Relaxed crystal structures

CuGePSe (Pca21), relaxed in r2SCAN+rVV10:
{"group": "Pca2_1", "cell": {"a": 6.605, "b": 7.704, "c": 6.299}, "sites": [["Ge", "4a", 0.083, 0.1187, 0], ["Cu", "4a", 0.5806, 0.3555, 0.012], ["P", "4a", 0.0811, 0.1323, 0.3781], ["Se", "4a", 0.5753, 0.3777, 0.3897]]}

CuGeSiP3 (Cm), relaxed in r2SCAN+rVV10:
{"group": "Cm", "cell": {"a": 12.328, "b": 3.721, "c": 5.304, "beta": 115.35}, "sites": [["Cu", "2a", 0, 0, 0], ["Ge", "2a", 0.3355, 0, 0.3245], ["Si", "2a", 0.6616, 0, 0.6486], ["P", "2a", 0.1611, 0, 0.9031], ["P", "2a", 0.5031, 0, 0.2406], ["P", "2a", 0.8337, 0, 0.5945]]}

YTiP (P4/nmm), relaxed in r2SCAN+rVV10:
{"group": "P4/nmm", "origin": 2, "cell": {"a": 3.861, "c": 7.556}, "sites": [["Y", "2c", 0.25, 0.25, 0.3534], ["Ti", "2a", 0.75, 0.25, 0], ["P", "2c", 0.25, 0.25, 0.7672]]}

ScTiP (P4/nmm), relaxed in r2SCAN+rVV10:
{"group": "P4/nmm", "origin": 2, "cell": {"a": 3.739, "c": 7.087}, "sites": [["Sc", "2c", 0.25, 0.25, 0.3569], ["Ti", "2a", 0.75, 0.25, 0], ["P", "2c", 0.25, 0.25, 0.7438]]}

ScTiP (Pnma), relaxed in r2SCAN+rVV10:
{"group": "Pnma", "cell": {"a": 6.773, "b": 3.645, "c": 8.043}, "sites": [["Sc", "4c", 0.0428, 0.25, 0.6645], ["Ti", "4c", 0.1285, 0.25, 0.0561], ["P", "4c", 0.7543, 0.25, 0.1397]]}

Sr3Ni2Cu4P6 (Immm), relaxed in r2SCAN+rVV10:
{"group": "Immm", "cell": {"a": 3.959, "b": 10.52, "c": 11.905}, "sites": [["Sr", "2a", 0, 0, 0], ["Sr", "4i", 0, 0, 0.3152], ["Ni", "4h", 0, 0.2241, 0.5], ["Cu", "8l", 0, 0.2615, 0.1607], ["P", "4g", 0, 0.3914, 0], ["P", "8l", 0, 0.3502, 0.3439]]}
